Relaxed structures: Im-3m W(100) on Fd-3m Gd2Ti2O7(100)

5 cells of W(100) on 1 of Gd2Ti2O7(100), with [012] along [011]; the film is strained by +1.4% and +1.4% in the plane and −0.9% along its normal. The learned potential PET-MAD placed the film on the substrate, for up to three pairs of terminations. DFT then relaxed up to 6 Å on each side of the interface, with the rest of the substrate held and the rest of the film rigid, and the same atoms of each slab alone.

The interface (Gd16O56Ti16W40), relaxed in r2SCAN+rVV10:
128
Lattice="7.1646 0 0 0 7.1646 0 0 0 48" pbc="T T F"
O 5.033 5.145 6.846
O 5.03 2.014 6.85
Ti 4.949 3.58 7.755
Gd 5.477 7.16 7.765
O 3.422 3.583 8.883
O 3.854 -0.001 9.096
O 5.863 2.287 9.166
O 5.864 4.877 9.164
O 7.136 7.164 9.594
Gd 3.678 1.801 10.26
Gd 3.675 5.367 10.262
Ti 6.974 1.732 10.441
Ti 6.972 5.425 10.444
O 0.037 3.582 11.219
O 1.577 1.48 11.382
O 1.576 5.686 11.382
O 5.633 1.466 11.628
O 3.62 3.581 11.626
O 5.631 5.698 11.627
O 3.606 7.163 12.14
Ti 1.885 0 12.73
Gd 1.781 3.582 12.752
Gd 5.349 3.583 12.87
Ti 5.394 0 12.972
O 0 0 13.619
O 2.122 1.461 14.087
O 5.043 1.461 14.087
O 0 3.582 14.087
O 2.122 5.704 14.087
O 5.043 5.704 14.087
O 3.582 3.582 14.554
Gd 0 1.791 15.353
Ti 3.582 1.791 15.353
Gd 0 5.373 15.353
Ti 3.582 5.373 15.353
O 3.582 0 16.152
O 0 0 16.62
O 2.122 2.122 16.62
O 5.043 2.122 16.62
O 2.122 5.043 16.62
O 5.043 5.043 16.62
O 0 3.582 17.087
Gd 1.791 0 17.886
Gd 5.373 0 17.886
Ti 1.791 3.582 17.886
Ti 5.373 3.582 17.886
O 3.582 3.582 18.685
O 3.582 0 19.153
O 1.461 2.122 19.153
O 5.704 2.122 19.153
O 1.461 5.043 19.153
O 5.704 5.043 19.153
O 0 0 19.621
Ti 0 1.791 20.419
Gd 3.582 1.791 20.419
Ti 0 5.373 20.419
Gd 3.582 5.373 20.419
O 0 3.582 21.218
O 1.461 1.461 21.686
O 5.704 1.461 21.686
O 3.582 3.582 21.686
O 1.461 5.704 21.686
O 5.704 5.704 21.686
O 3.582 0 22.154
Ti 1.766 0.001 22.837
Gd 1.75 3.596 22.893
Ti 5.432 0.014 22.964
Gd 5.387 3.588 23
O 0.011 0.001 23.65
O 2.057 1.487 24.185
O 0.042 3.606 24.185
O 2.033 5.69 24.234
O 5.163 1.528 24.37
O 5.167 5.649 24.397
O 3.596 3.591 24.566
Ti 3.449 1.774 25.308
Ti 3.463 5.411 25.32
Gd 0.082 1.775 25.507
Gd 0.034 5.402 25.548
O 3.648 0.02 26.058
O 0.44 0.022 26.672
O 2.437 2.238 26.762
O 2.61 4.89 26.835
O 7.157 3.55 26.923
Gd 2.237 0.042 27.899
Ti 1.558 3.621 27.968
O 1.035 5.35 28.675
O 1.203 1.856 28.977
W 7.128 1.317 30.477
W 2.667 2.524 30.454
W 5.17 3.729 30.503
W 1.22 5.301 30.557
W 4.153 6.87 30.64
W 1.945 0.312 31.984
W 4.796 1.761 32.033
W 0.455 3.255 32.036
W 3.342 4.661 32.022
W 6.238 6.105 31.983
W 6.949 1.058 33.604
W 2.622 2.51 33.596
W 5.494 3.933 33.606
W 1.191 5.39 33.639
W 4.08 6.798 33.648
W 1.927 0.35 35.149
W 4.796 1.783 35.156
W 0.478 3.225 35.158
W 3.349 4.653 35.151
W 6.217 6.088 35.157
W 6.937 1.071 36.747
W 2.638 2.504 36.747
W 5.504 3.937 36.747
W 1.205 5.37 36.747
W 4.071 6.803 36.747
W 1.922 0.355 38.269
W 4.788 1.788 38.269
W 0.489 3.221 38.269
W 3.355 4.654 38.269
W 6.221 6.087 38.269
W 6.94 1.072 39.914
W 2.641 2.505 39.914
W 5.507 3.938 39.914
W 1.208 5.371 39.914
W 4.074 6.804 39.914
W 1.928 0.353 41.271
W 4.794 1.786 41.271
W 0.495 3.219 41.271
W 3.361 4.652 41.271
W 6.227 6.085 41.271

The strained slab of Im-3m W(100) alone (W40), relaxed in r2SCAN+rVV10:
40
Lattice="7.1646 0 0 0 7.1646 0 0 0 24" pbc="T T F"
W 6.971 1.072 6.675
W 2.673 2.505 6.675
W 5.538 3.938 6.675
W 1.24 5.371 6.675
W 4.106 6.804 6.675
W 1.955 0.357 8.025
W 4.82 1.79 8.025
W 0.522 3.223 8.025
W 3.388 4.656 8.025
W 6.253 6.089 8.025
W 6.969 1.073 9.672
W 2.671 2.506 9.672
W 5.536 3.939 9.672
W 1.238 5.372 9.672
W 4.104 6.805 9.672
W 1.954 0.357 11.191
W 4.82 1.79 11.191
W 0.521 3.223 11.191
W 3.387 4.655 11.191
W 6.253 6.088 11.191
W 6.969 1.073 12.795
W 2.67 2.506 12.795
W 5.536 3.939 12.795
W 1.237 5.372 12.795
W 4.103 6.805 12.795
W 1.954 0.357 14.316
W 4.82 1.79 14.316
W 0.521 3.223 14.316
W 3.387 4.656 14.316
W 6.253 6.089 14.316
W 6.972 1.075 15.961
W 2.673 2.507 15.961
W 5.539 3.94 15.961
W 1.24 5.373 15.961
W 4.106 6.806 15.961
W 1.96 0.356 17.318
W 4.826 1.789 17.318
W 0.527 3.222 17.318
W 3.393 4.655 17.318
W 6.259 6.088 17.318

The interface (Gd16O56Ti16W40), relaxed in r2SCAN+rVV10:
128
Lattice="7.1646 0 0 0 7.1646 0 0 0 48" pbc="T T F"
O 5.513 2.291 6.88
Gd 5.752 0.437 8.132
Ti 5.379 3.554 8.134
O 6.356 5.143 8.617
O 3.74 3.996 8.735
O 3.885 0.129 9.034
O 1.278 2.473 9.159
O 5.597 2.273 9.408
O 0.008 0.127 9.764
Gd 3.258 2.054 9.997
Ti 0.162 1.99 10.44
Ti 7.054 5.514 10.39
Gd 3.554 5.621 10.395
O 0 3.735 11.291
O 5.591 5.749 11.424
O 1.519 5.792 11.362
O 3.566 3.656 11.549
O 1.574 1.573 11.619
O 5.838 1.506 11.774
O 3.573 7.155 12.167
Gd 5.361 3.546 12.82
Ti 1.835 0.036 12.884
Ti 5.386 0.123 12.862
Gd 1.836 3.604 12.884
O 0 0 13.649
O 2.122 1.461 14.116
O 5.043 1.461 14.116
O 0 3.582 14.116
O 2.122 5.704 14.116
O 5.043 5.704 14.116
O 3.582 3.582 14.584
Gd 0 1.791 15.383
Ti 3.582 1.791 15.383
Gd 0 5.373 15.383
Ti 3.582 5.373 15.383
O 3.582 0 16.182
O 0 0 16.649
O 2.122 2.122 16.649
O 5.043 2.122 16.649
O 2.122 5.043 16.649
O 5.043 5.043 16.649
O 0 3.582 17.117
Gd 1.791 0 17.916
Gd 5.373 0 17.916
Ti 1.791 3.582 17.916
Ti 5.373 3.582 17.916
O 3.582 3.582 18.715
O 3.582 0 19.183
O 1.461 2.122 19.183
O 5.704 2.122 19.183
O 1.461 5.043 19.183
O 5.704 5.043 19.183
O 0 0 19.65
Ti 0 1.791 20.449
Gd 3.582 1.791 20.449
Ti 0 5.373 20.449
Gd 3.582 5.373 20.449
O 0 3.582 21.248
O 1.461 1.461 21.716
O 5.704 1.461 21.716
O 3.582 3.582 21.716
O 1.461 5.704 21.716
O 5.704 5.704 21.716
O 3.582 0 22.183
Ti 5.404 7.138 22.949
Gd 5.401 3.587 22.994
Gd 1.769 3.672 23.004
Ti 1.792 7.058 22.973
O 7.143 0.008 23.721
O 2.158 5.726 24.176
O 5.095 5.675 24.221
O 2.027 1.481 24.288
O 0.007 3.6 24.322
O 5.11 1.495 24.391
O 3.567 3.54 24.607
Ti 3.458 1.746 25.343
Gd 0.003 1.644 25.445
Ti 3.737 5.28 25.523
Gd 6.932 5.306 25.779
O 3.63 0.02 26.087
O 4.953 4.862 26.709
O 2.125 4.979 26.705
O 0.324 0.012 26.841
O 2.509 2.164 26.975
O 0.018 3.307 27.171
Ti 1.622 3.589 27.817
Gd 2.224 7.069 27.813
O 1.398 5.261 29.078
W 2.708 4.524 30.483
W 0.192 5.982 30.539
W 1.732 1.863 30.584
W 5.756 2.96 30.584
W 4.613 7.136 30.601
W 6.599 0.955 31.999
W 3.764 2.347 32.032
W 0.79 3.781 32.044
W 5.146 5.139 32.009
W 2.299 6.713 32
W 4.455 0.181 33.617
W 1.568 1.639 33.632
W 2.984 4.515 33.602
W 0.145 5.944 33.62
W 5.856 3.058 33.661
W 6.586 0.922 35.163
W 3.711 2.352 35.162
W 0.839 3.801 35.16
W 5.142 5.21 35.157
W 2.29 6.664 35.163
W 4.431 0.207 36.757
W 1.565 1.64 36.757
W 5.864 3.072 36.757
W 2.998 4.505 36.757
W 0.132 5.938 36.757
W 6.581 0.923 38.278
W 3.715 2.356 38.278
W 0.849 3.789 38.278
W 5.148 5.221 38.278
W 2.282 6.654 38.278
W 4.434 0.205 39.924
W 1.568 1.638 39.924
W 5.867 3.071 39.924
W 3.001 4.504 39.924
W 0.135 5.937 39.924
W 6.587 0.924 41.281
W 3.721 2.357 41.281
W 0.855 3.79 41.281
W 5.154 5.223 41.281
W 2.288 6.656 41.281
